Relaxed structures from a DFT study of an adatom of Se on free-standing monolayer GaSe

They can include metastable forms and reference structures, such as a clean host or a free molecule. Learned potentials proposed many of the starting structures, and made any amorphous part.

A slab (Ga72Se73), relaxed in HSE06:
145
Lattice="22.6561 0 0 -11.328 19.6207 0 0 0 21" pbc="T T F"
Se 9.265 18.431 7.659
Se 0.03 2.364 7.782
Se -9.264 18.465 7.775
Se 7.562 2.186 8.108
Se 11.336 2.179 8.124
Se 15.114 2.172 8.112
Se 13.222 5.449 8.121
Se 16.998 5.437 8.109
Se 5.675 5.456 8.108
Se 9.449 5.455 8.12
Se -3.777 8.712 8.118
Se -0.004 8.717 8.109
Se 3.774 8.72 8.114
Se 7.556 8.728 8.123
Se 11.33 8.726 8.12
Se 15.104 8.72 8.126
Se -5.671 11.993 8.118
Se -1.897 11.985 8.122
Se 1.878 11.982 8.12
Se 5.657 11.989 8.118
Se 9.438 12.004 8.111
Se 13.207 12.003 8.109
Se 3.752 15.248 8.111
Se -3.78 15.258 8.108
Se -0.012 15.257 8.12
Se 7.527 15.253 8.123
Se -1.889 18.529 8.114
Se 1.883 18.526 8.119
Se 5.644 18.514 8.128
Se 18.913 2.139 8.2
Se 3.781 2.182 8.168
Se -1.888 5.428 8.154
Se 1.899 5.446 8.157
Se -7.571 15.273 8.155
Se 11.307 15.313 8.202
Se -5.662 18.542 8.157
Ga 0.014 0.007 8.314
Ga 9.387 16.481 9.249
Ga 7.639 19.513 9.245
Ga 7.571 0.014 9.275
Ga -1.799 3.205 9.26
Ga 1.84 3.235 9.255
Ga 5.695 3.288 9.275
Ga 9.45 3.275 9.271
Ga 13.231 3.266 9.272
Ga 16.99 3.263 9.278
Ga -0.004 6.55 9.276
Ga 3.798 6.55 9.275
Ga 7.561 6.547 9.271
Ga 11.337 6.546 9.273
Ga 15.114 6.533 9.272
Ga 18.871 6.532 9.276
Ga -5.662 9.812 9.272
Ga -1.89 9.803 9.271
Ga 1.882 9.803 9.271
Ga 5.66 9.814 9.271
Ga 9.444 9.826 9.271
Ga 13.215 9.824 9.271
Ga -3.784 13.082 9.271
Ga -0.008 13.076 9.272
Ga 3.766 13.076 9.271
Ga 7.545 13.085 9.273
Ga 11.322 13.086 9.276
Ga 15.093 13.078 9.275
Ga -5.658 16.342 9.276
Ga -1.898 16.349 9.271
Ga 1.878 16.345 9.272
Ga 5.638 16.334 9.273
Ga -9.454 16.466 9.259
Ga -7.609 19.594 9.254
Ga 0 19.615 9.273
Ga 3.774 19.614 9.276
Se 10.706 19.24 10.5
Ga 7.571 0.014 11.725
Ga -1.8 3.204 11.74
Ga 1.84 3.235 11.743
Ga 5.695 3.288 11.725
Ga 9.45 3.275 11.729
Ga 13.232 3.265 11.73
Ga 16.992 3.262 11.725
Ga -0.005 6.55 11.725
Ga 3.798 6.549 11.724
Ga 7.561 6.547 11.729
Ga 11.337 6.546 11.728
Ga 15.114 6.533 11.73
Ga 18.871 6.532 11.727
Ga -5.662 9.812 11.729
Ga -1.89 9.803 11.729
Ga 1.882 9.803 11.729
Ga 5.66 9.814 11.728
Ga 9.444 9.826 11.729
Ga 13.215 9.823 11.729
Ga -3.784 13.082 11.729
Ga -0.008 13.076 11.728
Ga 3.766 13.075 11.728
Ga 7.545 13.085 11.726
Ga 11.321 13.084 11.723
Ga 15.093 13.079 11.726
Ga -5.658 16.342 11.725
Ga -1.898 16.349 11.729
Ga 1.879 16.345 11.729
Ga 5.638 16.335 11.73
Ga -9.453 16.465 11.739
Ga 7.643 19.51 11.749
Ga -7.609 19.594 11.743
Ga 0.001 19.615 11.729
Ga 3.776 19.613 11.729
Ga 9.389 16.48 11.753
Ga 0.015 0.007 12.684
Se 18.914 2.135 12.799
Se 3.781 2.182 12.831
Se -1.888 5.428 12.847
Se 1.899 5.446 12.843
Se -7.572 15.274 12.847
Se 11.308 15.312 12.799
Se -5.663 18.543 12.843
Se 7.562 2.186 12.892
Se 11.336 2.179 12.877
Se 15.115 2.172 12.89
Se 13.222 5.449 12.88
Se 16.998 5.436 12.892
Se 5.675 5.456 12.891
Se 9.449 5.455 12.88
Se -3.777 8.713 12.883
Se -0.004 8.718 12.892
Se 3.774 8.72 12.885
Se 7.555 8.728 12.877
Se 11.33 8.726 12.88
Se 15.104 8.721 12.875
Se -5.672 11.994 12.883
Se -1.897 11.985 12.879
Se 1.878 11.981 12.88
Se 5.657 11.988 12.881
Se 9.438 12.004 12.888
Se 13.207 12.003 12.891
Se 3.752 15.247 12.889
Se -3.78 15.259 12.892
Se -0.013 15.256 12.88
Se 7.528 15.252 12.877
Se -1.889 18.529 12.886
Se 1.883 18.526 12.883
Se 5.647 18.514 12.875
Se 0.03 2.364 13.215
Se -9.264 18.466 13.223
Se 9.266 18.431 13.341

A slab (Ga72Se73, charge +2), relaxed in HSE06:
145
Lattice="22.6561 0 0 -11.328 19.6207 0 0 0 21" pbc="T T F"
Se -7.459 15.169 7.093
Se 11.295 15.191 7.124
Se -9.295 18.465 7.097
Se -5.523 18.512 7.074
Se 3.795 2.284 7.186
Se 13.239 11.947 7.241
Se -3.711 15.231 7.218
Se 7.596 2.201 7.253
Se 11.378 2.185 7.297
Se 13.254 5.438 7.32
Se 5.691 5.48 7.283
Se 9.472 5.457 7.282
Se -3.736 8.67 7.336
Se 0.017 8.686 7.349
Se 3.786 8.723 7.304
Se 7.567 8.72 7.282
Se 11.348 8.703 7.279
Se 15.138 8.686 7.3
Se -5.618 11.936 7.256
Se -1.85 11.96 7.291
Se 1.909 11.981 7.312
Se 5.669 11.985 7.298
Se 9.435 11.969 7.278
Se 0.047 15.253 7.288
Se 3.811 15.272 7.344
Se 7.534 15.253 7.283
Se -1.815 18.534 7.255
Se 1.946 18.536 7.331
Se 15.16 2.176 7.386
Se 1.893 5.444 7.362
Se 17.033 5.419 7.38
Se 5.736 18.542 7.399
Se 18.941 2.168 7.46
Se -1.844 5.362 7.457
Se 0.061 2.082 7.653
Se 9.553 18.534 7.708
Ga 3.964 0.043 8.142
Ga 13.277 16.209 8.137
Ga -5.618 16.342 8.28
Ga 7.613 0.002 8.362
Ga 5.714 3.297 8.397
Ga 9.484 3.283 8.433
Ga 7.59 6.549 8.443
Ga 9.46 9.785 8.437
Ga 13.24 9.776 8.43
Ga -7.511 13.036 8.361
Ga 11.351 13.038 8.374
Ga -3.745 13.06 8.408
Ga 7.553 13.058 8.444
Ga 9.466 16.178 8.43
Ga -1.85 16.348 8.406
Ga 11.367 0.011 8.453
Ga 15.125 0 8.53
Ga 2.004 3.311 8.546
Ga 13.238 3.275 8.491
Ga -3.756 6.524 8.539
Ga 0.028 6.541 8.55
Ga 11.354 6.534 8.453
Ga 15.123 6.53 8.492
Ga 3.814 6.559 8.464
Ga -5.636 9.778 8.456
Ga -1.867 9.8 8.485
Ga 1.907 9.807 8.479
Ga 5.684 9.802 8.451
Ga 0.02 13.075 8.454
Ga 3.79 13.071 8.471
Ga 5.686 16.343 8.515
Ga 1.905 16.352 8.478
Ga -10.996 19.453 8.468
Ga 18.839 0.043 8.646
Ga 17.01 3.275 8.573
Ga 20.764 3.243 8.694
Ga 3.953 0.176 10.581
Ga 13.157 16.144 10.584
Ga -5.676 16.374 10.738
Se -9.85 18.835 10.742
Ga 7.54 0.009 10.827
Ga 11.348 13.035 10.844
Ga -7.553 13.095 10.824
Ga 11.301 0.012 10.91
Ga 5.719 3.305 10.865
Ga 9.465 3.282 10.89
Ga 13.204 3.284 10.948
Ga 7.588 6.549 10.9
Ga 11.342 6.543 10.912
Ga 3.825 6.587 10.921
Ga 15.098 6.557 10.95
Ga -5.669 9.833 10.913
Ga -1.886 9.835 10.942
Ga 1.903 9.825 10.937
Ga 5.686 9.808 10.908
Ga 9.461 9.791 10.893
Ga 13.229 9.797 10.887
Ga 7.539 13.04 10.909
Ga -3.778 13.097 10.863
Ga -0.003 13.09 10.911
Ga 3.776 13.072 10.927
Ga 9.423 16.045 10.866
Ga -1.897 16.359 10.862
Ga 1.869 16.353 10.934
Ga 15.036 0.003 10.991
Ga 16.956 3.313 11.038
Ga 1.997 3.369 10.999
Ga -3.794 6.588 10.995
Ga 0.02 6.578 11.004
Ga 5.655 16.34 10.976
Ga 18.593 0.138 11.091
Ga 20.693 3.332 11.142
Se 9.338 18.476 11.692
Se -7.609 15.362 11.908
Se -5.768 18.542 11.918
Se 3.837 2.127 12.037
Se 7.56 2.168 12.012
Se -5.685 12.047 12.024
Se 9.469 11.993 12.032
Se 13.237 12.007 12.007
Se -3.836 15.304 11.971
Se 11.402 15.262 12.028
Se -1.944 18.535 12.023
Se 11.314 2.18 12.081
Se 15.07 2.186 12.145
Se 5.696 5.449 12.056
Se 9.455 5.448 12.064
Se 1.959 5.526 12.141
Se 13.213 5.463 12.098
Se 3.806 8.745 12.087
Se 7.575 8.723 12.064
Se 11.346 8.728 12.061
Se 15.106 8.748 12.08
Se -3.787 8.778 12.111
Se 0.01 8.764 12.119
Se -1.907 12.029 12.065
Se 1.884 12.005 12.083
Se 5.671 11.978 12.079
Se 7.543 15.205 12.135
Se -0.035 15.271 12.062
Se 3.762 15.251 12.095
Se 1.823 18.525 12.108
Se -1.899 5.536 12.195
Se 16.976 5.495 12.156
Se 5.55 18.496 12.22
Se 18.825 2.225 12.312
Ga 0.082 0.218 12.416
Se 0.072 2.559 12.42
Se 10.18 18.557 13.926

A slab (Ga72Se73, charge +2), relaxed in HSE06:
145
Lattice="22.6561 0 0 -11.328 19.6207 0 0 0 21" pbc="T T F"
Se -9.356 18.484 7.315
Se -0.018 2.22 7.427
Se 15.067 2.182 7.435
Se 18.832 2.21 7.402
Se 13.198 5.461 7.45
Se 16.973 5.483 7.436
Se -7.528 15.238 7.443
Se -5.633 18.523 7.446
Se 5.635 18.523 7.45
Se 9.396 18.529 7.419
Se 3.773 2.193 7.511
Se 7.545 2.184 7.467
Se 11.309 2.18 7.456
Se -1.894 5.479 7.456
Se 5.663 5.456 7.493
Se 9.429 5.456 7.47
Se -3.774 8.729 7.468
Se 0.009 8.716 7.493
Se 3.779 8.715 7.504
Se 7.546 8.722 7.492
Se 11.318 8.726 7.469
Se 15.095 8.737 7.455
Se -5.656 11.987 7.461
Se -1.875 11.983 7.476
Se 1.9 11.982 7.496
Se 5.668 11.989 7.5
Se 9.434 11.986 7.487
Se 13.211 11.994 7.463
Se -3.757 15.25 7.458
Se 0.012 15.253 7.475
Se 3.782 15.254 7.488
Se 7.559 15.259 7.542
Se 11.318 15.256 7.504
Se -1.882 18.526 7.463
Se 1.88 18.525 7.466
Se 1.893 5.444 7.551
Ga -11.261 19.581 8.341
Ga 18.825 0.04 8.537
Ga 20.706 3.297 8.543
Ga 7.573 0.002 8.618
Ga 11.322 0.005 8.62
Ga 15.073 0.015 8.61
Ga 1.861 3.247 8.608
Ga 5.697 3.287 8.643
Ga 9.437 3.278 8.622
Ga 13.185 3.285 8.604
Ga 16.926 3.309 8.567
Ga 7.561 6.545 8.645
Ga 11.318 6.545 8.62
Ga -0.017 6.556 8.649
Ga 15.076 6.56 8.605
Ga 18.852 6.56 8.613
Ga -1.888 9.813 8.636
Ga 9.44 9.799 8.642
Ga 13.208 9.809 8.62
Ga 16.985 9.812 8.62
Ga 11.33 13.043 8.637
Ga -3.766 13.073 8.622
Ga 0.005 13.077 8.639
Ga 15.113 13.061 8.615
Ga -9.399 16.339 8.566
Ga -5.638 16.336 8.602
Ga -1.877 16.347 8.622
Ga 1.885 16.35 8.634
Ga 5.641 16.358 8.641
Ga 9.446 16.386 8.594
Ga -7.522 19.593 8.57
Ga 3.807 6.555 8.669
Ga 1.893 9.81 8.658
Ga 5.669 9.807 8.657
Ga 7.555 13.046 8.663
Ga 3.778 13.076 8.654
Ga -11.093 19.482 10.756
Ga 18.7 0.138 10.99
Ga 16.88 3.335 11.024
Ga 20.56 3.356 10.997
Ga -9.385 16.313 11.026
Ga -7.492 19.592 11.031
Ga 7.579 0 11.075
Ga 11.323 0.006 11.077
Ga 15.062 0.021 11.071
Ga 5.737 3.291 11.1
Ga 9.449 3.277 11.081
Ga 13.179 3.287 11.062
Ga 2.118 3.363 11.096
Ga -0.015 6.546 11.101
Ga 7.57 6.545 11.104
Ga 11.322 6.544 11.079
Ga 3.825 6.568 11.127
Ga 15.071 6.564 11.063
Ga 18.841 6.566 11.074
Ga -1.89 9.811 11.094
Ga 1.89 9.81 11.115
Ga 5.672 9.807 11.117
Ga 9.445 9.792 11.101
Ga 13.214 9.8 11.079
Ga 16.984 9.812 11.077
Ga 7.553 13.024 11.12
Ga 11.346 13.006 11.094
Ga -7.539 13.056 11.072
Ga -3.767 13.072 11.08
Ga 0.003 13.079 11.096
Ga 3.778 13.079 11.112
Ga 9.476 16.102 11.084
Ga -5.634 16.333 11.059
Ga -1.876 16.346 11.08
Ga 1.887 16.352 11.091
Ga 5.651 16.361 11.094
Se -0.133 2.046 12.014
Se 9.486 18.705 12.004
Se 11.323 2.182 12.237
Se 15.069 2.199 12.22
Se 18.771 2.241 12.21
Se -1.917 5.439 12.241
Se 9.449 5.448 12.249
Se 13.207 5.455 12.229
Se 16.958 5.471 12.222
Se -3.785 8.721 12.242
Se 11.334 8.715 12.247
Se 15.099 8.724 12.236
Se -5.658 11.987 12.237
Se -1.885 11.986 12.249
Se 11.391 15.23 12.245
Se -7.535 15.253 12.216
Se -3.766 15.255 12.234
Se 0.006 15.261 12.248
Se -9.411 18.512 12.188
Se -5.649 18.518 12.219
Se -1.881 18.526 12.239
Se 1.884 18.537 12.241
Se 5.66 18.56 12.236
Se 3.835 2.139 12.252
Se 7.577 2.169 12.255
Se 5.685 5.447 12.28
Se 1.894 5.454 12.28
Se -0.005 8.708 12.264
Se 3.78 8.727 12.286
Se 7.559 8.717 12.267
Se 1.889 11.991 12.264
Se 5.662 11.987 12.284
Se 9.453 11.974 12.275
Se 13.237 11.975 12.252
Se 3.786 15.272 12.259
Se 7.554 15.256 12.27
Se 21.628 0.585 13.685

A slab (Ga72Se73, charge +1, net moment 1 μB), relaxed in HSE06:
145
Lattice="22.6561 0 0 -11.328 19.6207 0 0 0 21" pbc="T T F"
Se 0.003 2.198 7.137
Se 7.553 2.18 7.146
Se 11.325 2.181 7.145
Se 15.098 2.184 7.149
Se 18.874 2.203 7.124
Se 9.439 5.449 7.145
Se 1.89 5.454 7.148
Se 5.665 5.45 7.146
Se 13.214 5.451 7.144
Se 16.988 5.457 7.145
Se -3.776 8.722 7.149
Se 0 8.721 7.149
Se 3.775 8.719 7.147
Se 7.551 8.717 7.144
Se 11.328 8.717 7.144
Se 15.105 8.72 7.146
Se -5.662 11.99 7.149
Se -1.888 11.991 7.15
Se 1.887 11.989 7.149
Se 5.66 11.983 7.145
Se 9.44 11.983 7.148
Se 13.22 11.983 7.145
Se 7.537 15.242 7.125
Se 11.344 15.242 7.123
Se -3.775 15.26 7.15
Se -0.001 15.26 7.149
Se -9.423 18.524 7.138
Se -5.66 18.531 7.149
Se -1.889 18.53 7.148
Se 1.88 18.531 7.146
Se 5.642 18.526 7.127
Se 3.78 2.182 7.151
Se -1.888 5.455 7.152
Se -7.549 15.258 7.152
Se 3.773 15.258 7.15
Se 9.433 18.525 7.193
Ga 0.027 0.016 8.235
Ga 18.836 0.027 8.239
Ga 9.441 16.295 8.241
Ga 3.795 0.006 8.3
Ga 7.558 0.004 8.303
Ga 11.32 0.005 8.302
Ga 15.084 0.006 8.296
Ga -1.894 3.28 8.291
Ga 1.903 3.283 8.3
Ga 5.675 3.276 8.302
Ga 9.44 3.273 8.301
Ga 13.204 3.277 8.3
Ga 16.978 3.285 8.295
Ga -3.782 6.548 8.302
Ga 0.004 6.547 8.303
Ga 3.783 6.543 8.302
Ga 7.555 6.538 8.301
Ga 11.325 6.538 8.3
Ga 15.096 6.544 8.3
Ga -5.665 9.81 8.303
Ga -1.888 9.812 8.304
Ga 1.889 9.81 8.304
Ga 5.664 9.801 8.301
Ga 9.44 9.796 8.3
Ga 13.215 9.801 8.3
Ga -7.549 13.071 8.302
Ga -3.774 13.079 8.304
Ga -0.001 13.08 8.304
Ga 3.773 13.072 8.301
Ga 7.547 13.06 8.295
Ga 11.334 13.06 8.295
Ga -9.436 16.34 8.291
Ga 5.659 16.346 8.286
Ga -5.656 16.351 8.303
Ga -1.888 16.352 8.304
Ga 1.88 16.352 8.301
Ga 0.217 0.13 10.689
Ga 18.676 0.138 10.689
Ga -1.894 3.286 10.748
Ga 9.453 16.107 10.691
Ga -9.433 16.337 10.748
Ga 5.658 16.345 10.742
Ga 3.82 0.012 10.76
Ga 7.563 0.005 10.76
Ga 11.318 0.006 10.759
Ga 15.063 0.011 10.756
Ga 1.92 3.303 10.759
Ga 5.68 3.279 10.759
Ga 9.44 3.274 10.758
Ga 13.201 3.279 10.757
Ga 16.963 3.303 10.755
Ga -3.781 6.55 10.758
Ga 0.004 6.55 10.759
Ga 3.786 6.547 10.759
Ga 7.556 6.538 10.758
Ga 11.325 6.538 10.757
Ga 15.093 6.547 10.757
Ga -5.665 9.81 10.76
Ga -1.888 9.813 10.761
Ga 1.889 9.811 10.761
Ga 5.664 9.798 10.758
Ga 9.44 9.792 10.756
Ga 13.217 9.797 10.757
Ga 7.541 13.039 10.756
Ga 11.341 13.039 10.755
Ga -7.547 13.071 10.758
Ga -3.774 13.079 10.761
Ga -0.001 13.08 10.761
Ga 3.773 13.073 10.757
Ga -5.655 16.35 10.759
Ga -1.887 16.351 10.761
Ga 1.881 16.351 10.758
Se 9.419 18.512 11.584
Se 0.009 2.206 11.926
Se 3.785 2.186 11.916
Se 7.556 2.182 11.917
Se 11.325 2.182 11.916
Se 15.096 2.186 11.911
Se 18.868 2.21 11.931
Se -1.888 5.449 11.909
Se 1.893 5.461 11.92
Se 5.667 5.452 11.917
Se 9.44 5.45 11.915
Se 13.213 5.452 11.915
Se 16.986 5.462 11.917
Se -3.776 8.722 11.916
Se 0 8.722 11.917
Se 3.776 8.72 11.917
Se 7.552 8.716 11.915
Se 11.328 8.716 11.915
Se 15.104 8.72 11.916
Se -5.663 11.991 11.916
Se -1.887 11.991 11.917
Se 1.889 11.992 11.916
Se 5.658 11.979 11.917
Se 9.441 11.979 11.91
Se 13.223 11.978 11.917
Se 7.542 15.238 11.918
Se 11.345 15.234 11.93
Se -7.555 15.262 11.909
Se -3.775 15.26 11.917
Se 0.002 15.261 11.916
Se 3.783 15.264 11.905
Se -9.416 18.528 11.923
Se -5.652 18.53 11.92
Se -1.888 18.531 11.918
Se 1.877 18.531 11.918
Se 5.643 18.533 11.916
Se 9.494 18.551 13.877

A slab (Ga72Se73, charge +1, net moment 1 μB), relaxed in HSE06:
145
Lattice="22.6561 0 0 -11.328 19.6207 0 0 0 21" pbc="T T F"
Se -9.316 18.45 6.742
Se -7.48 15.158 6.788
Se -5.547 18.506 6.787
Se 3.758 2.278 6.913
Se -3.729 15.224 6.933
Se 11.226 15.214 6.913
Se 7.563 2.199 6.981
Se 11.346 2.182 7.03
Se 5.657 5.475 7.023
Se 9.438 5.456 7.024
Se 3.761 8.718 7.048
Se 7.537 8.72 7.034
Se 11.314 8.706 7.024
Se 15.104 8.69 7.03
Se -5.646 11.934 6.981
Se -1.872 11.957 7.017
Se 5.651 11.992 7.048
Se 9.408 11.971 7.023
Se 13.198 11.958 6.981
Se 0.03 15.25 7.017
Se -1.838 18.53 6.98
Se 15.128 2.175 7.097
Se 1.865 5.432 7.097
Se 13.22 5.439 7.052
Se 17.001 5.419 7.098
Se -3.764 8.671 7.058
Se -0.006 8.685 7.075
Se 1.891 11.98 7.05
Se 3.796 15.27 7.074
Se 7.549 15.277 7.097
Se 1.929 18.531 7.058
Se 18.907 2.155 7.178
Se -1.872 5.367 7.159
Se 5.737 18.545 7.159
Se 0.028 2.082 7.307
Se 9.532 18.543 7.308
Ga 3.908 0.017 7.838
Ga 13.26 16.214 7.839
Ga -5.648 16.332 7.986
Ga 5.67 3.282 8.128
Ga 15.115 13.045 8.083
Ga -3.77 13.058 8.128
Ga 11.313 13.056 8.128
Ga -1.873 16.343 8.127
Ga -11.03 19.44 8.123
Ga -3.748 19.615 8.082
Ga 11.349 0.002 8.18
Ga 9.449 3.275 8.164
Ga 13.215 3.268 8.216
Ga 3.775 6.547 8.206
Ga 7.552 6.544 8.185
Ga 11.324 6.534 8.19
Ga 15.097 6.528 8.216
Ga -1.892 9.795 8.208
Ga 1.879 9.804 8.213
Ga 5.654 9.807 8.198
Ga 9.429 9.795 8.185
Ga 13.208 9.787 8.165
Ga 16.993 9.778 8.18
Ga -0.002 13.073 8.183
Ga 3.77 13.078 8.213
Ga 7.538 13.065 8.206
Ga 1.892 16.348 8.208
Ga 15.116 0.001 8.254
Ga 1.942 3.282 8.275
Ga 16.987 3.264 8.286
Ga -0.005 6.532 8.271
Ga 18.877 6.516 8.254
Ga 5.661 16.346 8.271
Ga 9.449 16.284 8.275
Ga 18.891 0.026 8.393
Ga 20.743 3.235 8.392
Ga 3.838 0.13 10.276
Ga 13.127 16.219 10.277
Ga -5.71 16.368 10.445
Se -9.995 18.843 10.371
Ga 15.068 13.121 10.545
Ga -3.836 19.618 10.544
Ga 11.285 0.002 10.636
Ga 5.654 3.274 10.593
Ga 9.426 3.27 10.621
Ga 7.545 6.538 10.642
Ga 11.312 6.54 10.647
Ga 9.431 9.804 10.642
Ga 13.201 9.809 10.621
Ga 16.961 9.833 10.636
Ga -3.805 13.096 10.582
Ga -0.027 13.087 10.64
Ga 11.312 13.074 10.593
Ga -1.923 16.355 10.582
Ga 15.052 0.002 10.709
Ga 1.886 3.287 10.734
Ga 13.186 3.274 10.673
Ga 16.949 3.286 10.745
Ga -0.018 6.557 10.725
Ga 3.77 6.555 10.661
Ga 15.078 6.551 10.673
Ga 18.845 6.571 10.709
Ga -1.912 9.826 10.665
Ga 1.871 9.816 10.671
Ga 5.651 9.809 10.655
Ga 3.755 13.079 10.67
Ga 7.529 13.065 10.661
Ga 1.855 16.35 10.665
Ga 5.633 16.344 10.725
Ga 9.418 16.33 10.734
Ga 18.818 0.036 10.843
Ga 20.698 3.293 10.842
Se -7.643 15.384 11.611
Se -5.824 18.534 11.61
Se 3.772 2.083 11.739
Se 7.517 2.154 11.733
Se 13.213 12.02 11.733
Se -5.716 12.053 11.737
Se -3.864 15.303 11.684
Se 11.402 15.299 11.739
Se -1.976 18.531 11.737
Se 11.286 2.175 11.801
Se 5.652 5.425 11.786
Se 9.422 5.439 11.794
Se 13.188 5.457 11.82
Se -0.022 8.75 11.842
Se 3.768 8.726 11.82
Se 7.543 8.717 11.802
Se 11.321 8.728 11.794
Se 15.08 8.746 11.801
Se -3.815 8.769 11.825
Se -1.935 12.024 11.784
Se 1.856 12 11.813
Se 5.648 11.982 11.819
Se 9.448 12 11.786
Se -0.06 15.271 11.784
Se 3.732 15.251 11.842
Se 1.819 18.527 11.825
Se 15.052 2.184 11.863
Se -1.927 5.513 11.899
Se 1.901 5.474 11.857
Se 16.955 5.48 11.863
Se 7.531 15.224 11.857
Se 5.583 18.52 11.899
Se 18.812 2.211 11.984
Se -0.019 2.424 12.102
Se 9.213 18.412 12.102
Ga 22.638 0.002 12.285
Se -10.272 19.009 14.258

A slab (Ga72Se73, net moment 2 μB), relaxed in HSE06:
145
Lattice="22.6561 0 0 -11.328 19.6207 0 0 0 21" pbc="T T F"
Se 3.777 2.182 6.646
Se 7.554 2.182 6.638
Se 11.33 2.18 6.637
Se 15.107 2.182 6.644
Se 16.992 5.448 6.644
Se 5.667 5.45 6.635
Se 9.443 5.451 6.633
Se 13.218 5.451 6.637
Se -3.776 8.721 6.638
Se -0.002 8.718 6.64
Se 3.774 8.722 6.63
Se 7.554 8.721 6.633
Se 11.33 8.72 6.635
Se 15.105 8.721 6.64
Se -5.663 11.991 6.639
Se -1.89 11.99 6.641
Se 1.886 11.99 6.638
Se 5.661 11.989 6.63
Se 9.444 11.992 6.639
Se 13.216 11.992 6.642
Se -3.779 15.262 6.643
Se -0.002 15.261 6.64
Se 3.775 15.262 6.639
Se -1.886 18.53 6.635
Se 1.885 18.53 6.634
Se 0 2.204 6.66
Se 18.883 2.183 6.656
Se -1.891 5.444 6.664
Se 1.889 5.449 6.653
Se -7.557 15.263 6.665
Se 7.552 15.258 6.651
Se 11.333 15.265 6.655
Se -9.418 18.519 6.662
Se -5.662 18.533 6.654
Se 5.66 18.533 6.653
Se 9.417 18.518 6.671
Ga 0.004 0.002 7.81
Ga 3.786 0.007 7.808
Ga 7.562 0.004 7.794
Ga 11.327 0 7.79
Ga 15.093 0.002 7.796
Ga 18.867 0.005 7.81
Ga -1.89 3.269 7.822
Ga 1.896 3.273 7.807
Ga 5.669 3.274 7.793
Ga 9.443 3.272 7.789
Ga 13.216 3.272 7.792
Ga 16.991 3.272 7.804
Ga 0.001 6.544 7.803
Ga 3.784 6.547 7.789
Ga 7.556 6.541 7.786
Ga 11.33 6.541 7.788
Ga 15.103 6.541 7.793
Ga 18.873 6.546 7.799
Ga -5.663 9.811 7.793
Ga -1.889 9.81 7.794
Ga 1.888 9.809 7.79
Ga 5.663 9.81 7.784
Ga 9.442 9.809 7.787
Ga 13.216 9.81 7.791
Ga -3.778 13.081 7.796
Ga -0.001 13.081 7.792
Ga 3.775 13.079 7.789
Ga 7.548 13.069 7.79
Ga 11.329 13.08 7.799
Ga 15.106 13.073 7.799
Ga 5.66 16.349 7.8
Ga 9.438 16.338 7.809
Ga -9.441 16.351 7.824
Ga -5.661 16.351 7.806
Ga -1.889 16.353 7.794
Ga 1.886 16.352 7.792
Ga 7.564 0.002 10.248
Ga 11.326 0 10.246
Ga 15.087 0 10.25
Ga 9.445 3.273 10.245
Ga 13.215 3.273 10.248
Ga 3.784 6.55 10.243
Ga 7.557 6.543 10.242
Ga 11.329 6.541 10.245
Ga 15.102 6.542 10.25
Ga -5.663 9.812 10.249
Ga 1.888 9.809 10.247
Ga 5.662 9.809 10.241
Ga 9.441 9.807 10.243
Ga 13.216 9.808 10.248
Ga -0.001 13.08 10.248
Ga 3.774 13.078 10.246
Ga 7.542 13.065 10.244
Ga 1.885 16.351 10.249
Ga 3.788 0.031 10.263
Ga 18.85 0.031 10.264
Ga 1.919 3.263 10.262
Ga 5.68 3.28 10.251
Ga 16.984 3.277 10.262
Ga 20.747 3.256 10.28
Ga -3.782 6.548 10.253
Ga 0.001 6.541 10.257
Ga -1.888 9.81 10.251
Ga -7.547 13.073 10.253
Ga -3.777 13.081 10.252
Ga 11.329 13.07 10.257
Ga 5.659 16.348 10.255
Ga 9.452 16.309 10.263
Ga 13.196 16.341 10.283
Ga -5.662 16.353 10.26
Ga -1.889 16.352 10.251
Se 3.799 2.195 11.428
Se 7.562 2.184 11.402
Se 11.328 2.181 11.399
Se 15.096 2.18 11.406
Se 18.863 2.187 11.442
Se -1.898 5.46 11.403
Se 1.904 5.462 11.395
Se 5.671 5.459 11.399
Se 9.442 5.453 11.398
Se 13.214 5.452 11.401
Se 16.987 5.457 11.409
Se -3.778 8.726 11.406
Se 0.001 8.723 11.405
Se 3.778 8.725 11.399
Se 7.552 8.722 11.394
Se 11.328 8.719 11.399
Se 15.104 8.722 11.401
Se -5.66 11.986 11.407
Se -1.888 11.991 11.401
Se 1.887 11.99 11.398
Se 5.657 11.981 11.4
Se 9.436 11.983 11.4
Se 13.218 11.984 11.406
Se -7.548 15.246 11.405
Se 7.54 15.234 11.399
Se 11.325 15.242 11.439
Se -3.773 15.26 11.407
Se -0.001 15.26 11.4
Se 3.771 15.257 11.402
Se -5.645 18.54 11.4
Se -1.883 18.532 11.404
Se 1.878 18.53 11.405
Se 5.637 18.533 11.403
Se 0.017 2.375 11.548
Se 9.254 18.422 11.509
Se -9.257 18.449 11.552
Ga 11.312 19.609 12.057
Se 10.992 19.416 14.37
